Relaxed surfaces of GePt3 (Pm-3m)

Miller indices refer to the conventional cell with roughly a = 3.9 Å. A slab's termination, or an adsorbate's site, needn't be the most stable one. Unless it was free, the lattice is the bulk crystal's, which may come from another functional.

A (111) slab (4 Ge and 12 Pt atoms), relaxed in RPBE with the first 8 atoms held:
16
Lattice="5.6445 0 0 2.8222 4.8883 0 0 0 21.1331" pbc="T T F"
Ge 2.822 1.629 9.414
Pt 5.644 1.629 9.414
Pt 4.233 4.074 9.414
Pt 7.056 4.074 9.414
Ge 0 0 11.719
Pt 2.822 0 11.719
Pt 1.411 2.444 11.719
Pt 4.233 2.444 11.719
Pt 1.434 0.828 7.138
Pt 4.21 0.828 7.138
Pt 2.822 3.232 7.138
Ge 5.644 3.259 7.104
Pt 1.388 0.801 13.995
Pt 4.257 0.801 13.995
Pt 2.822 3.286 13.995
Ge 5.644 3.259 14.029

A (111) slab with C added as an adsorbate (1 C, 4 Ge and 12 Pt atoms), relaxed in RPBE with the first 8 atoms held:
17
Lattice="5.6445 0 0 2.8222 4.8883 0 0 0 21.1331" pbc="T T F"
Pt 1.434 0.828 5.888
Pt 4.21 0.828 5.888
Pt 2.822 3.232 5.888
Ge 5.644 3.259 5.854
Ge 2.822 1.629 8.164
Pt 5.644 1.629 8.164
Pt 4.233 4.074 8.164
Pt 7.056 4.074 8.164
Ge 0 0 10.283
Pt 2.822 0.011 10.517
Pt 1.42 2.439 10.517
Pt 4.224 2.439 10.517
Ge 5.644 3.259 12.608
Pt 1.409 0.814 13.006
Pt 4.235 0.814 13.006
Pt 2.822 3.261 13.006
C 2.822 1.629 14.098

A (111) slab with C added as an adsorbate (1 C, 4 Ge and 12 Pt atoms), relaxed in RPBE with the first 8 atoms held:
17
Lattice="5.6445 0 0 2.8222 4.8883 0 0 0 21.1331" pbc="T T F"
Pt 1.434 0.828 5.888
Pt 4.21 0.828 5.888
Pt 2.822 3.232 5.888
Ge 5.644 3.259 5.854
Ge 2.822 1.629 8.164
Pt 5.644 1.629 8.164
Pt 4.233 4.074 8.164
Pt 7.056 4.074 8.164
Ge 0 0 10.257
Pt 2.822 0.016 10.557
Pt 1.425 2.436 10.557
Pt 4.22 2.436 10.557
Ge 5.644 3.259 12.61
Pt 1.44 0.831 13.074
Pt 4.205 0.831 13.074
Pt 2.822 3.226 13.074
C 0 0 14.064

A (111) slab (4 Ge and 12 Pt atoms), relaxed in RPBE with the first 8 atoms held:
16
Lattice="5.6445 0 0 2.8222 4.8883 0 0 0 21.1331" pbc="T T F"
Pt 1.434 0.828 5.888
Pt 4.21 0.828 5.888
Pt 2.822 3.232 5.888
Ge 5.644 3.259 5.854
Ge 2.822 1.629 8.164
Pt 5.644 1.629 8.164
Pt 4.233 4.074 8.164
Pt 7.056 4.074 8.164
Pt 2.822 0.003 10.452
Pt 1.413 2.443 10.452
Pt 4.231 2.443 10.452
Ge 0 0 10.709
Pt 1.4 0.808 12.795
Pt 4.244 0.808 12.795
Pt 2.822 3.271 12.795
Ge 5.644 3.259 12.752

A (110) slab (3 Ge and 9 Pt atoms), relaxed in RPBE with the first 4 atoms held:
12
Lattice="3.9913 0 0 0 5.6445 0 0 0 21.2756" pbc="T T F"
Pt 1.996 1.411 9.932
Pt 1.996 4.233 9.932
Ge 0 0 11.343
Pt 0 2.822 11.343
Ge 0 2.822 6.896
Pt 1.996 1.387 7.204
Pt 1.996 4.258 7.204
Pt 0 0 8.586
Pt 1.996 1.435 12.831
Pt 1.996 4.21 12.831
Ge 0 2.822 13.943
Pt 0 0 13.954

A (110) slab (3 Ge and 9 Pt atoms), relaxed in RPBE with the first 6 atoms held:
12
Lattice="3.9913 0 0 0 5.6445 0 0 0 21.2756" pbc="T T F"
Ge 0 2.822 5.646
Pt 1.996 1.387 5.954
Pt 1.996 4.258 5.954
Pt 0 0 7.336
Pt 1.996 1.411 8.682
Pt 1.996 4.233 8.682
Ge 0 0 9.879
Pt 0 2.822 10.018
Pt 1.996 1.445 11.528
Pt 1.996 4.199 11.528
Pt 0 0 12.571
Ge 0 2.822 12.635

A (110) slab (3 Ge and 9 Pt atoms), relaxed in RPBE with the first 6 atoms held:
12
Lattice="3.9913 0 0 0 5.6445 0 0 0 21.2756" pbc="T T F"
Pt 0 0 6.072
Ge 0 2.822 6.082
Pt 1.996 1.435 7.194
Pt 1.996 4.21 7.194
Ge 0 0 8.682
Pt 0 2.822 8.682
Pt 1.996 1.433 9.991
Pt 1.996 4.212 9.991
Pt 0 0 11.352
Pt 1.996 1.386 12.729
Pt 1.996 4.259 12.729
Ge 0 2.822 13.041

A (110) slab with C added as an adsorbate (1 C, 6 Ge and 18 Pt atoms), relaxed in RPBE with the first 12 atoms held:
25
Lattice="3.9913 5.6445 0 -3.9913 5.6445 0 0 0 21.2756" pbc="T T F"
Pt 0 0 6.072
Ge 0 2.822 6.082
Pt 0 5.644 6.072
Ge 0 8.467 6.082
Pt -1.996 4.21 7.194
Pt 1.996 4.21 7.194
Pt -1.996 7.079 7.194
Pt 1.996 7.079 7.194
Ge 0 0 8.682
Pt 0 2.822 8.682
Ge 0 5.644 8.682
Pt 0 8.467 8.682
Pt -1.865 4.217 10.073
Pt 1.865 4.217 10.073
Pt -1.865 7.072 10.073
Pt 1.865 7.072 10.073
Pt 0 0 11.123
Pt 0 5.644 11.731
Pt -2.489 4.166 12.949
Pt 2.489 4.166 12.949
Pt -2.489 7.123 12.949
Pt 2.489 7.123 12.949
Ge 0 3.515 13.015
Ge 0 7.774 13.015
C 0 0 13.177

A (110) slab with C added as an adsorbate (1 C, 6 Ge and 18 Pt atoms), relaxed in RPBE with the first 12 atoms held:
25
Lattice="3.9913 5.6445 0 -3.9913 5.6445 0 0 0 21.2756" pbc="T T F"
Pt 0 0 6.072
Ge 0 2.822 6.082
Pt 0 5.644 6.072
Ge 0 8.467 6.082
Pt -1.996 4.21 7.194
Pt 1.996 4.21 7.194
Pt -1.996 7.079 7.194
Pt 1.996 7.079 7.194
Ge 0 0 8.682
Pt 0 2.822 8.682
Ge 0 5.644 8.682
Pt 0 8.467 8.682
Pt -1.949 4.145 10.047
Pt 1.949 4.145 10.047
Pt -1.903 6.991 9.987
Pt 1.903 6.991 9.987
Pt 0 11.203 11.31
Pt 0 5.634 11.601
Pt -2.148 4.045 12.748
Pt 2.148 4.045 12.748
Pt -2.113 6.918 12.792
Pt 2.113 6.918 12.792
C 0 1.202 12.947
Ge 0 8.147 13.305
Ge 0 4.254 13.775

A (110) slab (6 Ge and 18 Pt atoms), relaxed in RPBE with the first 12 atoms held:
24
Lattice="3.9913 5.6445 0 -3.9913 5.6445 0 0 0 21.2756" pbc="T T F"
Pt 0 0 6.072
Ge 0 2.822 6.082
Pt 0 5.644 6.072
Ge 0 8.467 6.082
Pt -1.996 4.21 7.194
Pt 1.996 4.21 7.194
Pt -1.996 7.079 7.194
Pt 1.996 7.079 7.194
Ge 0 0 8.682
Pt 0 2.822 8.682
Ge 0 5.644 8.682
Pt 0 8.467 8.682
Pt -1.891 4.213 10.024
Pt 1.891 4.213 10.024
Pt -1.891 7.076 10.024
Pt 1.891 7.076 10.024
Pt 0 0 11.136
Pt 0 5.644 11.645
Pt -2.329 4.214 12.742
Pt 2.329 4.214 12.742
Pt -2.329 7.075 12.742
Pt 2.329 7.075 12.742
Ge 0 3.329 12.918
Ge 0 7.96 12.918
